Relaxed structures from a DFT study of P substituting for Si at the (101) twin boundary in MnP-type NiSi

They can include metastable forms and reference structures, such as a clean host or a free molecule. Learned potentials proposed many of the starting structures, and made any amorphous part.

A periodic cell (Ni112PSi111), relaxed in r2SCAN with the first 40 atoms held:
224
Lattice="6.6893 7.5588 0 -6.6893 7.5588 0 0 0 26.6576" pbc="T T T"
Si -4.18 5.128 0.208
Si 2.509 5.129 0.208
Si -0.836 4.463 0.3
Ni -2.244 6.385 0.345
Ni 0.572 6.385 0.345
Ni 4.445 6.385 0.345
Si -0.836 12.023 0.3
Ni 0.572 13.943 0.345
Ni -2.636 4.137 1.7
Ni 0.964 4.137 1.699
Ni -2.636 11.696 1.7
Ni 0.964 11.696 1.699
Si 0.841 1.821 1.822
Ni -4.182 7.773 1.778
Ni 2.507 7.773 1.778
Si -2.514 9.378 1.822
Si 0.841 9.38 1.822
Si 4.175 9.378 1.822
Ni -0.835 7.816 1.908
Ni 5.854 7.816 1.908
Ni -0.835 4.036 24.75
Ni -0.835 11.595 24.75
Si -2.514 5.599 24.836
Si 0.841 5.6 24.835
Si 4.175 5.599 24.836
Si 0.841 13.159 24.835
Ni 2.507 3.994 24.88
Ni 2.507 11.553 24.88
Ni -5.725 7.917 24.958
Ni -2.636 7.916 24.958
Ni 0.964 7.916 24.958
Ni 4.053 7.916 24.958
Ni -2.244 2.605 26.313
Ni 0.572 2.605 26.313
Ni -2.244 10.165 26.313
Ni 0.572 10.164 26.313
Si -0.836 8.243 26.357
Si 5.853 8.243 26.357
Si -4.18 8.908 26.449
Si 2.509 8.908 26.449
Si -2.506 6.303 2.585
Si 0.832 6.301 2.584
Si 4.183 6.303 2.584
Si 0.832 13.86 2.585
Si -0.836 4.366 3.194
Si -0.836 11.925 3.193
Si 2.508 4.401 3.315
Si 2.508 11.96 3.315
Si -4.181 8.858 3.829
Si 2.507 8.859 3.828
Si -0.836 1.3 3.883
Si -0.836 8.858 3.885
Ni -2.505 2.863 4.026
Ni 0.831 2.863 4.025
Ni -2.504 10.421 4.028
Ni 0.83 10.422 4.027
Ni -4.183 6.607 4.134
Ni -0.835 6.572 4.14
Ni 2.506 6.607 4.133
Ni -0.836 14.13 4.138
Ni -0.832 4.363 5.503
Ni 2.507 4.361 5.542
Ni -5.848 8.211 5.458
Ni -2.511 8.207 5.459
Ni 0.843 8.211 5.462
Ni 4.177 8.208 5.454
Ni -0.833 11.919 5.503
Ni 2.511 11.92 5.543
Si -2.504 5.942 5.68
Si 4.183 5.941 5.678
Si 0.837 5.95 5.693
Si 0.837 13.508 5.692
Si -2.5 2.85 6.292
Si 0.829 2.854 6.295
Si -2.509 10.409 6.295
Si 0.837 10.415 6.299
Si -4.184 8.485 7.03
Si -0.831 8.477 7.032
Si 2.509 8.487 7.031
Si 5.857 8.479 7.028
Si -4.185 5.395 7.649
Si -0.833 5.385 7.642
Si 2.511 5.393 7.647
Si -0.835 12.946 7.629
Ni -5.854 6.975 7.825
Ni -2.509 6.973 7.789
Ni 0.839 6.973 7.826
Ni 4.181 6.977 7.784
Ni -0.84 3.126 7.871
Ni 2.502 3.129 7.868
Ni -0.842 10.682 7.87
Ni 2.524 10.691 7.868
Ni -2.514 4.733 9.2
Ni 0.851 4.765 9.194
Ni -2.496 12.283 9.196
Ni 0.825 12.315 9.193
Ni -4.179 8.471 9.302
Ni -0.825 8.476 9.305
Ni 2.506 8.477 9.303
Ni 5.858 8.476 9.299
Si 0.85 10.039 9.413
Si 0.838 2.477 9.45
Si -2.517 10.03 9.457
Si 4.184 10.04 9.502
Si -2.518 6.921 10.018
Si 4.18 6.938 10.012
Si -5.857 6.973 10.129
Si 0.856 6.953 10.128
Si -4.21 5.006 10.75
Si -0.827 5.052 10.739
Si -0.831 12.629 10.746
Si 2.536 5.008 10.757
Ni 0.827 3.531 11.424
Ni 0.772 11.03 11.434
Si -0.842 1.962 11.507
Ni -2.498 3.577 11.548
Si -4.182 9.523 11.505
P -0.856 9.486 11.492
Si 2.521 9.527 11.506
Ni -2.449 11.07 11.526
Ni -4.074 7.196 11.624
Ni -0.947 7.235 11.616
Ni 2.639 7.199 11.63
Ni 5.725 7.214 11.63
Ni 2.278 4.944 12.987
Ni -0.586 4.961 12.981
Si -5.858 6.878 13.036
Si 0.851 6.854 13.039
Ni -0.587 12.529 12.992
Ni 2.235 12.502 12.979
Si -2.519 6.219 13.105
Si 4.184 6.263 13.138
Si 4.18 10.01 13.537
Si 0.832 3.097 13.627
Ni -0.573 8.767 13.644
Si -2.535 10.048 13.568
Ni -0.583 1.178 13.678
Ni -4.435 8.738 13.673
Ni 2.247 8.745 13.67
Si 0.846 10.687 13.673
Ni -0.963 3.433 15.03
Ni 2.61 3.442 15.048
Ni -0.967 11.003 15.029
Ni 2.646 10.996 15.037
Si -0.849 5.749 15.148
Ni -2.514 7.357 15.094
Ni 4.174 7.365 15.124
Si -4.177 5.749 15.15
Si 2.504 5.758 15.152
Ni -5.848 7.315 15.239
Ni 0.823 7.323 15.229
Si -0.844 13.319 15.16
Si -0.832 1.266 15.919
Si -4.186 8.831 15.917
Si -0.841 8.834 15.894
Si 2.5 8.83 15.916
Si 0.824 3.202 16.534
Si 0.833 10.768 16.524
Si -2.513 10.732 16.644
Si -2.502 3.167 16.651
Si -2.508 6.273 17.154
Si 0.827 6.276 17.209
Si 4.176 6.269 17.164
Si 0.836 13.826 17.215
Ni -0.834 4.708 17.36
Ni 2.495 4.712 17.358
Ni -0.836 12.268 17.36
Ni 2.507 12.267 17.357
Ni 0.835 0.995 17.472
Ni -2.506 8.523 17.458
Ni 4.179 8.521 17.467
Ni 0.825 8.56 17.461
Ni 0.83 3.205 18.836
Ni -4.176 6.918 18.785
Ni -0.846 6.916 18.789
Ni 2.506 6.919 18.784
Ni 5.846 6.913 18.792
Ni 0.831 10.765 18.83
Ni -2.511 3.205 18.877
Ni -2.512 10.766 18.872
Si -0.838 1.614 19.026
Si -4.184 9.183 19.009
Si -0.84 9.177 19.022
Si 2.5 9.183 19.008
Si -0.836 4.711 19.631
Si 2.502 4.717 19.626
Si -0.836 12.27 19.632
Si 2.505 12.275 19.625
Si -5.856 6.643 20.359
Si -2.508 6.636 20.363
Si 0.829 6.642 20.359
Si 4.179 6.638 20.362
Si 0.834 2.176 20.967
Si -2.509 9.73 20.977
Si 0.835 9.737 20.963
Si 4.18 9.727 20.979
Ni -4.182 8.147 21.114
Ni 2.505 8.146 21.114
Ni -2.516 4.434 21.203
Ni 0.84 4.438 21.199
Ni -0.836 8.149 21.154
Ni 5.854 8.146 21.157
Ni -2.517 11.994 21.202
Ni 0.841 11.997 21.198
Ni -0.838 2.795 22.519
Ni 2.506 2.831 22.525
Ni -0.837 10.355 22.518
Ni 2.505 10.389 22.525
Ni -5.86 6.646 22.631
Ni -2.506 6.645 22.631
Ni 0.828 6.646 22.63
Ni 4.183 6.645 22.631
Si -4.183 5.082 22.83
Si -0.838 5.081 22.774
Si 2.506 5.082 22.83
Si -0.838 12.641 22.773
Si -4.182 8.183 23.342
Si 2.506 8.182 23.342
Si -0.837 8.148 23.463
Si 5.852 8.147 23.464
Si 0.831 2.523 24.073
Si -2.506 10.083 24.073
Si 0.831 10.081 24.073
Si 4.183 10.083 24.073

A periodic cell (Ni112PSi111), relaxed in r2SCAN with the first 40 atoms held:
224
Lattice="6.6893 7.5588 0 -6.6893 7.5588 0 0 0 26.6576" pbc="T T T"
Si -4.18 5.128 0.208
Si 2.509 5.129 0.208
Si -0.836 4.463 0.3
Ni -2.244 6.385 0.345
Ni 0.572 6.385 0.345
Ni 4.445 6.385 0.345
Si -0.836 12.023 0.3
Ni 0.572 13.943 0.345
Ni -2.636 4.137 1.7
Ni 0.964 4.137 1.699
Ni -2.636 11.696 1.7
Ni 0.964 11.696 1.699
Si 0.841 1.821 1.822
Ni -4.182 7.773 1.778
Ni 2.507 7.773 1.778
Si -2.514 9.378 1.822
Si 0.841 9.38 1.822
Si 4.175 9.378 1.822
Ni -0.835 7.816 1.908
Ni 5.854 7.816 1.908
Ni -0.835 4.036 24.75
Ni -0.835 11.595 24.75
Si -2.514 5.599 24.836
Si 0.841 5.6 24.835
Si 4.175 5.599 24.836
Si 0.841 13.159 24.835
Ni 2.507 3.994 24.88
Ni 2.507 11.553 24.88
Ni -5.725 7.917 24.958
Ni -2.636 7.916 24.958
Ni 0.964 7.916 24.958
Ni 4.053 7.916 24.958
Ni -2.244 2.605 26.313
Ni 0.572 2.605 26.313
Ni -2.244 10.165 26.313
Ni 0.572 10.164 26.313
Si -0.836 8.243 26.357
Si 5.853 8.243 26.357
Si -4.18 8.908 26.449
Si 2.509 8.908 26.449
Si -2.507 6.303 2.585
Si 0.831 6.301 2.584
Si 4.182 6.303 2.584
Si 0.831 13.86 2.585
Si -0.837 4.366 3.193
Si -0.837 11.925 3.193
Si 2.507 4.401 3.315
Si 2.507 11.961 3.315
Si -4.183 8.859 3.828
Si 2.506 8.859 3.826
Si -0.837 1.3 3.885
Si -0.839 8.858 3.885
Ni -2.506 2.863 4.026
Ni 0.829 2.863 4.027
Ni -2.507 10.421 4.027
Ni 0.829 10.422 4.025
Ni -4.184 6.608 4.134
Ni -0.838 6.571 4.14
Ni 2.505 6.607 4.132
Ni -0.838 14.13 4.138
Ni -0.837 4.363 5.502
Ni 2.507 4.359 5.544
Ni -5.848 8.211 5.462
Ni -2.517 8.208 5.459
Ni 0.842 8.211 5.458
Ni 4.173 8.208 5.454
Ni -0.834 11.921 5.5
Ni 2.506 11.921 5.544
Si -2.51 5.943 5.68
Si 0.834 5.949 5.692
Si 4.181 5.942 5.677
Si 0.834 13.509 5.692
Si -2.514 2.85 6.292
Si 0.828 2.857 6.299
Si -2.505 10.409 6.295
Si 0.836 10.413 6.294
Si -4.186 8.483 7.036
Si -0.834 8.48 7.025
Si 2.503 8.485 7.033
Si 5.852 8.482 7.026
Si -0.836 5.387 7.635
Si 2.504 5.396 7.643
Si -0.843 12.945 7.632
Si -4.188 5.393 7.655
Ni -5.863 6.974 7.826
Ni -2.51 6.974 7.789
Ni 0.83 6.975 7.825
Ni 4.179 6.977 7.784
Ni -0.855 3.129 7.864
Ni 2.511 3.127 7.875
Ni -0.833 10.686 7.863
Ni 2.508 10.688 7.875
Ni -2.5 4.733 9.199
Ni 4.171 4.726 9.196
Ni 0.845 4.756 9.192
Ni 0.818 12.324 9.193
Ni -4.191 8.477 9.304
Ni -0.837 8.471 9.302
Ni 2.503 8.477 9.299
Ni 5.856 8.478 9.303
Si 0.821 2.481 9.413
Si 0.832 10.037 9.45
Si -2.5 10.032 9.457
Si 4.177 10.041 9.501
Si -2.498 6.921 10.018
Si 4.181 6.939 10.012
Si -5.876 6.953 10.127
Si 0.837 6.973 10.129
Si -4.191 5.051 10.738
Si 2.503 5.069 10.746
Si -0.807 5.007 10.75
Si -0.863 12.569 10.757
Ni 0.897 3.471 11.435
Ni 0.841 11.09 11.424
Si -0.853 1.969 11.506
Ni -2.523 3.577 11.548
P -4.165 9.487 11.491
Si -0.839 9.522 11.505
Si 2.51 9.522 11.508
Ni -2.57 11.07 11.525
Ni -4.072 7.235 11.614
Ni -0.945 7.197 11.625
Ni 2.634 7.214 11.629
Ni 5.722 7.2 11.631
Ni -0.566 4.943 12.979
Ni 2.258 4.972 12.992
Si -5.87 6.854 13.039
Si 0.84 6.878 13.036
Ni -0.608 12.503 12.987
Ni 2.255 12.521 12.981
Si -2.501 6.221 13.105
Si 4.175 6.265 13.138
Si 4.18 10.012 13.537
Ni -4.445 8.768 13.643
Si -2.483 10.05 13.569
Si 0.84 10.656 13.626
Ni -0.575 1.188 13.67
Si 0.826 3.13 13.674
Ni -0.584 8.738 13.673
Ni 2.256 8.737 13.678
Ni -0.975 3.439 15.036
Ni 2.638 3.446 15.031
Ni -0.938 11.002 15.046
Ni 2.634 10.992 15.031
Si -4.172 5.75 15.147
Ni -2.506 7.358 15.094
Ni 4.186 7.366 15.124
Si -0.843 5.749 15.15
Si 2.514 5.762 15.159
Ni -5.843 7.324 15.229
Ni 0.828 7.316 15.239
Si -0.835 13.318 15.152
Si -0.828 1.274 15.916
Si -4.177 8.835 15.894
Si -0.832 8.833 15.917
Si 2.503 8.825 15.919
Si 0.837 3.211 16.524
Si 0.847 10.761 16.534
Si -2.502 10.733 16.644
Si -2.513 3.168 16.651
Si -2.509 6.274 17.154
Si 0.835 6.268 17.215
Si 4.186 6.27 17.165
Si 0.844 13.836 17.209
Ni -0.835 4.708 17.357
Ni 2.509 4.711 17.36
Ni -0.823 12.271 17.358
Ni 2.506 12.269 17.359
Ni 0.845 1.002 17.461
Ni -2.509 8.524 17.458
Ni 4.185 8.522 17.467
Ni 0.835 8.554 17.472
Ni 0.836 3.207 18.831
Ni -4.173 6.921 18.785
Ni -0.844 6.915 18.789
Ni 2.514 6.918 18.788
Ni 5.853 6.916 18.788
Ni 0.836 10.764 18.836
Ni -2.508 3.205 18.876
Ni -2.506 10.767 18.872
Si -0.831 1.617 19.021
Si -4.181 9.186 19.009
Si -0.837 9.175 19.023
Si 2.507 9.182 19.012
Si -0.833 4.71 19.629
Si 2.507 4.717 19.627
Si -0.83 12.271 19.63
Si 2.508 12.277 19.627
Si -5.854 6.643 20.359
Si -2.505 6.637 20.363
Si 0.832 6.643 20.358
Si 4.186 6.638 20.362
Si 0.837 2.179 20.963
Si -2.505 9.73 20.977
Si 0.837 9.736 20.966
Si 4.184 9.727 20.979
Ni -4.179 8.148 21.113
Ni 2.509 8.146 21.115
Ni -2.513 4.434 21.203
Ni 0.842 4.439 21.198
Ni -0.834 8.148 21.155
Ni 5.857 8.148 21.155
Ni -2.512 11.995 21.202
Ni 0.844 11.997 21.199
Ni -0.835 2.796 22.519
Ni 2.507 2.832 22.524
Ni -0.836 10.355 22.519
Ni 2.507 10.39 22.525
Ni -5.858 6.646 22.631
Ni -2.504 6.645 22.631
Ni 0.83 6.646 22.631
Ni 4.186 6.646 22.631
Si -4.181 5.082 22.83
Si -0.836 5.082 22.774
Si 2.508 5.083 22.829
Si -0.836 12.641 22.774
Si -4.182 8.183 23.342
Si 2.508 8.182 23.343
Si -0.836 8.148 23.464
Si 5.854 8.148 23.463
Si 0.832 2.523 24.073
Si -2.506 10.083 24.073
Si 0.832 10.082 24.073
Si 4.184 10.083 24.073

A periodic cell (Ni112PSi111), relaxed in r2SCAN with the first 40 atoms held:
224
Lattice="6.6893 7.5588 0 -6.6893 7.5588 0 0 0 26.6576" pbc="T T T"
Si -4.18 5.128 0.208
Si 2.509 5.129 0.208
Si -0.836 4.463 0.3
Ni -2.244 6.385 0.345
Ni 0.572 6.385 0.345
Ni 4.445 6.385 0.345
Si -0.836 12.023 0.3
Ni 0.572 13.943 0.345
Ni -2.636 4.137 1.7
Ni 0.964 4.137 1.699
Ni -2.636 11.696 1.7
Ni 0.964 11.696 1.699
Si 0.841 1.821 1.822
Ni -4.182 7.773 1.778
Ni 2.507 7.773 1.778
Si -2.514 9.378 1.822
Si 0.841 9.38 1.822
Si 4.175 9.378 1.822
Ni -0.835 7.816 1.908
Ni 5.854 7.816 1.908
Ni -0.835 4.036 24.75
Ni -0.835 11.595 24.75
Si -2.514 5.599 24.836
Si 0.841 5.6 24.835
Si 4.175 5.599 24.836
Si 0.841 13.159 24.835
Ni 2.507 3.994 24.88
Ni 2.507 11.553 24.88
Ni -5.725 7.917 24.958
Ni -2.636 7.916 24.958
Ni 0.964 7.916 24.958
Ni 4.053 7.916 24.958
Ni -2.244 2.605 26.313
Ni 0.572 2.605 26.313
Ni -2.244 10.165 26.313
Ni 0.572 10.164 26.313
Si -0.836 8.243 26.357
Si 5.853 8.243 26.357
Si -4.18 8.908 26.449
Si 2.509 8.908 26.449
Si -2.506 6.303 2.585
Si 0.831 6.302 2.584
Si 4.183 6.303 2.584
Si 0.832 13.861 2.584
Si -0.837 4.367 3.194
Si -0.836 11.926 3.191
Si 2.507 4.402 3.313
Si 2.508 11.962 3.316
Si -4.182 8.861 3.828
Si 2.508 8.861 3.827
Si -0.837 1.302 3.884
Si -0.837 8.86 3.884
Ni -2.505 2.865 4.028
Ni 0.83 2.865 4.025
Ni -2.505 10.423 4.027
Ni 0.83 10.424 4.025
Ni -4.183 6.609 4.133
Ni -0.836 6.574 4.139
Ni 2.505 6.609 4.131
Ni -0.835 14.132 4.137
Ni -0.833 4.368 5.503
Ni 2.509 4.363 5.54
Ni -5.848 8.215 5.457
Ni -2.514 8.211 5.457
Ni 0.843 8.215 5.457
Ni 4.175 8.214 5.456
Ni -0.834 11.923 5.498
Ni 2.508 11.926 5.544
Si -2.507 5.947 5.681
Si 4.183 5.945 5.67
Si 0.837 5.955 5.692
Si 0.835 13.514 5.692
Si -2.506 2.859 6.297
Si 0.832 2.86 6.296
Si -2.506 10.411 6.295
Si 0.834 10.418 6.296
Si -4.186 8.487 7.031
Si -0.831 8.482 7.027
Si 2.504 8.497 7.031
Si 5.857 8.491 7.027
Si -4.185 5.404 7.649
Si -0.834 5.396 7.636
Si 2.505 5.397 7.639
Si -0.836 12.948 7.625
Ni -5.863 6.981 7.824
Ni -2.509 6.981 7.789
Ni 0.84 6.981 7.825
Ni 4.18 6.984 7.768
Ni -0.839 3.135 7.868
Ni 2.508 3.132 7.867
Ni -0.838 10.687 7.863
Ni 2.509 10.698 7.872
Ni -2.506 4.747 9.193
Ni 4.183 4.731 9.177
Ni 0.839 4.775 9.189
Ni 0.831 12.334 9.189
Ni -4.199 8.473 9.298
Ni -0.817 8.472 9.298
Ni 2.505 8.49 9.304
Ni 5.858 8.489 9.304
Si 0.838 2.493 9.454
Si -2.508 10.024 9.47
Si 0.833 10.052 9.454
Si 4.181 10.052 9.496
Si 4.182 6.943 9.982
Si -2.508 6.952 10.022
Si -5.878 6.978 10.136
Si 0.859 6.979 10.136
Si -4.191 5.048 10.74
Si -0.825 5.049 10.741
Si 2.517 5.043 10.725
Si -0.844 12.604 10.726
Ni 0.859 3.55 11.435
Ni 0.811 11.109 11.435
Si -0.841 1.988 11.507
Ni -2.509 3.593 11.523
Si -4.176 9.515 11.499
Si -0.845 9.515 11.499
Si 2.51 9.548 11.508
Ni -2.509 11.104 11.498
Ni -4.083 7.206 11.622
Ni -0.935 7.207 11.623
Ni 2.675 7.213 11.645
Ni 5.686 7.213 11.646
Ni -0.602 4.967 12.982
Ni 2.374 4.976 12.982
Si -5.867 6.874 13.035
Si 0.85 6.875 13.035
Ni -0.703 12.534 12.983
Ni 2.275 12.525 12.982
Si -2.509 6.293 13.123
P 4.18 6.353 13.157
Si -2.509 10.064 13.518
Si 4.181 10.106 13.529
Si 0.856 3.12 13.629
Si 0.817 10.68 13.629
Ni -0.583 1.211 13.67
Ni -4.424 8.741 13.672
Ni -0.593 8.741 13.672
Ni 2.255 8.77 13.669
Ni -0.939 3.445 15.034
Ni 2.639 3.433 15.039
Ni -0.967 10.992 15.038
Ni 2.611 11.003 15.036
Si -4.181 5.757 15.149
Ni 4.18 7.345 15.109
Ni -2.509 7.357 15.127
Si 2.496 5.735 15.185
Si -0.838 5.757 15.15
Ni -5.865 7.315 15.233
Ni 0.846 7.315 15.233
Si -0.827 13.293 15.185
Si -0.832 1.275 15.909
Si -4.187 8.822 15.915
Si -0.83 8.823 15.915
Si 2.505 8.834 15.909
Si 0.841 3.199 16.534
Si 0.83 10.758 16.534
Si -2.507 3.171 16.636
Si -2.507 10.717 16.658
Si -2.508 6.263 17.163
Si 0.834 6.267 17.218
Si 4.181 6.256 17.163
Si 0.838 13.826 17.218
Ni -0.832 4.703 17.359
Ni 2.501 4.696 17.371
Ni 4.182 8.514 17.448
Ni -0.828 12.254 17.371
Ni 2.505 12.262 17.359
Ni 0.832 0.992 17.469
Ni -2.507 8.515 17.469
Ni 0.839 8.551 17.469
Ni 0.831 3.199 18.837
Ni -4.177 6.913 18.788
Ni -0.842 6.91 18.792
Ni 2.515 6.912 18.787
Ni 5.845 6.909 18.791
Ni 0.836 10.758 18.838
Ni -2.509 3.203 18.868
Ni -2.509 10.759 18.881
Si -0.84 1.61 19.021
Si -4.185 9.178 19.012
Si -0.835 9.17 19.026
Si 2.511 9.177 19.008
Si -0.835 4.705 19.631
Si 2.504 4.71 19.634
Si -0.832 12.263 19.639
Si 2.507 12.27 19.627
Si -5.857 6.638 20.36
Si -2.506 6.633 20.364
Si 0.833 6.638 20.36
Si 4.183 6.631 20.365
Si 0.834 2.173 20.966
Si -2.507 9.723 20.982
Si 0.838 9.732 20.966
Si 4.183 9.727 20.974
Ni -4.183 8.142 21.116
Ni 2.51 8.143 21.114
Ni -2.514 4.433 21.205
Ni 0.839 4.434 21.201
Ni -0.833 8.144 21.158
Ni 5.854 8.144 21.156
Ni -2.514 11.989 21.206
Ni 0.845 11.993 21.201
Ni -0.837 2.794 22.519
Ni -4.184 10.388 22.525
Ni -0.835 10.352 22.52
Ni 2.508 10.388 22.525
Ni -5.859 6.644 22.631
Ni -2.505 6.644 22.632
Ni 0.831 6.644 22.631
Ni 4.185 6.643 22.632
Si -4.182 5.081 22.831
Si -0.837 5.081 22.775
Si 2.507 5.081 22.831
Si -0.836 12.639 22.775
Si -4.182 8.182 23.343
Si 2.508 8.181 23.342
Si -0.836 8.146 23.465
Si 5.853 8.147 23.464
Si 0.831 2.522 24.073
Si -2.506 10.082 24.073
Si 0.833 10.081 24.073
Si 4.183 10.082 24.074

A slab (Ni112PSi111), relaxed in r2SCAN with the first 40 atoms held:
224
Lattice="6.6893 7.5588 0 -6.6893 7.5588 0 0 0 38.27" pbc="T T F"
Ni -0.835 4.032 16.086
Ni -0.835 11.591 16.086
Ni 2.51 3.987 16.232
Si -2.513 5.596 16.167
Si 0.843 5.596 16.166
Si 4.176 5.596 16.167
Ni 2.51 11.546 16.232
Si 0.843 13.155 16.166
Ni -5.717 7.916 16.297
Ni -2.641 7.917 16.297
Ni 0.972 7.916 16.297
Ni 4.048 7.916 16.297
Ni -2.233 2.606 17.647
Ni 0.563 2.605 17.648
Ni -2.233 10.165 17.647
Ni 0.563 10.163 17.648
Si -0.835 8.24 17.679
Si 5.854 8.24 17.679
Si -4.179 8.942 17.774
Si 2.51 8.942 17.774
Si -4.178 5.164 18.203
Si 2.511 5.164 18.203
Si -0.835 4.461 18.295
Ni -2.232 6.383 18.331
Ni 0.562 6.382 18.329
Ni 4.457 6.383 18.331
Si -0.835 12.02 18.295
Ni 0.562 13.941 18.329
Ni -2.638 4.144 19.686
Ni 0.971 4.143 19.681
Ni -2.638 11.704 19.686
Ni 0.971 11.702 19.681
Si 0.845 1.825 19.814
Ni -4.18 7.777 19.752
Ni 2.509 7.777 19.752
Si -2.514 9.383 19.81
Si 0.845 9.383 19.814
Si 4.175 9.383 19.81
Ni -0.833 7.823 19.89
Ni 5.856 7.823 19.89
Ni -0.836 3.482 6.493
Ni 2.509 3.48 6.497
Si -4.18 5.72 6.549
Si 2.511 5.721 6.549
Ni -5.849 7.279 6.548
Ni -2.512 7.279 6.549
Ni 0.841 7.279 6.548
Ni 4.179 7.279 6.549
Ni -0.835 11.04 6.493
Ni 2.509 11.039 6.497
Si -0.836 5.725 6.551
Si -0.835 13.283 6.551
Si -0.835 1.273 7.085
Si -4.181 8.832 7.094
Si -0.836 8.831 7.086
Si 2.51 8.832 7.095
Si -2.506 3.148 7.88
Si 0.835 3.147 7.88
Si -2.506 10.706 7.88
Si 0.835 10.705 7.88
Si -2.507 6.267 8.539
Si 0.837 6.268 8.539
Si 4.184 6.268 8.539
Si 0.836 13.826 8.539
Ni -0.835 4.716 8.749
Ni 2.51 4.717 8.748
Ni -0.835 12.274 8.749
Ni 2.509 12.275 8.748
Ni 0.831 0.974 8.789
Ni -2.503 8.533 8.789
Ni 0.832 8.533 8.789
Ni 4.187 8.533 8.788
Ni -4.18 6.922 10.15
Ni 2.509 6.922 10.15
Ni -2.508 3.211 10.178
Ni 0.836 3.211 10.178
Ni -0.835 6.919 10.156
Ni 5.854 6.919 10.156
Ni -2.508 10.769 10.178
Ni 0.836 10.769 10.178
Si -0.837 1.619 10.32
Si -4.181 9.183 10.304
Si -0.837 9.177 10.32
Si 2.508 9.183 10.303
Si -0.834 4.713 10.988
Si 2.511 4.719 10.983
Si -0.834 12.272 10.988
Si 2.511 12.278 10.983
Si -5.854 6.637 11.705
Si -2.505 6.638 11.705
Si 0.835 6.637 11.705
Si 4.184 6.638 11.705
Si 0.837 2.176 12.283
Si -2.505 9.734 12.283
Si 0.837 9.735 12.283
Si 4.184 9.734 12.283
Ni -4.18 8.157 12.446
Ni 2.51 8.157 12.446
Ni -0.834 8.155 12.488
Ni 5.856 8.155 12.488
Ni -2.512 4.43 12.551
Ni 0.845 4.431 12.551
Ni -2.512 11.989 12.551
Ni 0.845 11.99 12.551
Ni -0.836 2.787 13.849
Ni -0.836 10.346 13.848
Ni -4.18 10.383 13.854
Ni 2.509 10.383 13.854
Ni -5.858 6.643 13.976
Ni -2.504 6.643 13.975
Ni 0.832 6.643 13.976
Ni 4.186 6.643 13.975
Si -0.836 5.077 14.112
Si -0.836 12.636 14.112
Si -4.18 5.074 14.173
Si 2.51 5.074 14.173
Si -4.18 8.181 14.674
Si 2.51 8.181 14.674
Si -0.835 8.145 14.798
Si 5.854 8.145 14.798
Si 0.834 2.522 15.406
Si -2.506 10.081 15.405
Si 0.834 10.081 15.405
Si 4.183 10.08 15.405
Si -2.503 6.311 20.572
Si 0.832 6.307 20.57
Si 4.183 6.311 20.574
Si 0.835 13.867 20.57
Si -0.834 4.373 21.181
Si -0.834 11.933 21.179
Si 2.508 4.409 21.305
Si 2.509 11.971 21.302
Si -4.175 8.865 21.809
Si 2.505 8.863 21.806
Si -0.833 1.308 21.864
Si -0.839 8.867 21.864
Ni -2.505 2.87 22.003
Ni 0.833 2.872 22.004
Ni -2.503 10.432 22.014
Ni 0.83 10.432 21.999
Ni -4.179 6.615 22.124
Ni -0.833 6.577 22.131
Ni 2.501 6.612 22.125
Ni -0.832 14.138 22.128
Ni -5.838 8.222 23.434
Ni -2.505 8.224 23.444
Ni 0.832 8.218 23.435
Ni 4.174 8.216 23.427
Ni -0.834 4.379 23.496
Ni 2.503 4.379 23.538
Ni -0.826 11.94 23.492
Ni 2.51 11.942 23.532
Si 4.182 5.949 23.665
Si -2.503 5.961 23.678
Si 0.833 5.966 23.705
Si 0.84 13.529 23.693
Si -2.509 2.858 24.266
Si 0.836 2.862 24.271
Si -2.502 10.429 24.286
Si 0.832 10.42 24.263
Si -0.829 0.936 24.979
Si -4.181 8.509 25.005
Si -0.823 8.502 25.018
Si 2.496 8.502 24.984
Si -4.186 5.426 25.646
Si -0.834 5.408 25.647
Si -0.823 12.972 25.638
Si 2.497 5.41 25.666
Ni 4.176 6.994 25.745
Ni -0.838 3.151 25.832
Ni -5.852 7 25.834
Ni -2.502 7.005 25.775
Ni 0.83 6.985 25.843
Ni -0.817 10.716 25.844
Ni 2.499 10.72 25.831
Ni 2.501 3.156 25.85
Ni -2.52 4.786 27.194
Ni 2.491 8.463 27.237
Ni 5.846 8.471 27.237
Ni -2.491 12.295 27.186
Ni 0.852 12.367 27.232
Ni 0.821 4.784 27.253
Ni -4.185 8.49 27.267
Ni -0.794 8.485 27.296
Si 0.818 2.505 27.42
Si -2.474 10.058 27.439
Si 0.85 10.083 27.425
Si 4.161 10.082 27.385
Si 4.175 6.915 27.958
Si -2.506 6.968 28.011
Si -5.853 7.013 28.192
Si 0.829 6.979 28.203
Si 2.53 5.012 28.807
Si -4.179 5.114 28.834
Si -0.859 5.066 28.83
Si -0.835 12.603 28.804
Si -0.968 1.987 29.252
Si 2.608 9.519 29.266
Si -4.158 9.581 29.284
Si -0.792 9.557 29.397
Ni 0.781 3.466 29.511
Ni 0.914 11.067 29.484
Ni -2.545 3.627 29.58
Ni 2.717 7.226 29.634
Ni 5.626 7.269 29.632
Ni -2.481 11.087 29.589
Ni -3.943 7.301 29.734
Ni -1.087 7.253 29.738
Ni -0.407 5.118 31.046
Ni 2.105 5.064 30.992
Si -2.534 5.735 30.961
Ni -0.455 12.706 30.979
Ni 2.019 12.719 31.049
Si 0.88 7.073 31.068
Si -5.9 7.152 31.072
Si -2.535 8.985 31.141
Si 4.163 5.942 31.247
Ni -0.426 1.623 31.295
Ni 2.02 9.112 31.287
Si 4.152 8.357 31.408
Ni -4.734 9.154 31.359
Ni -0.362 8.947 31.5
P 0.808 3.428 31.846
Si 0.691 10.925 31.803
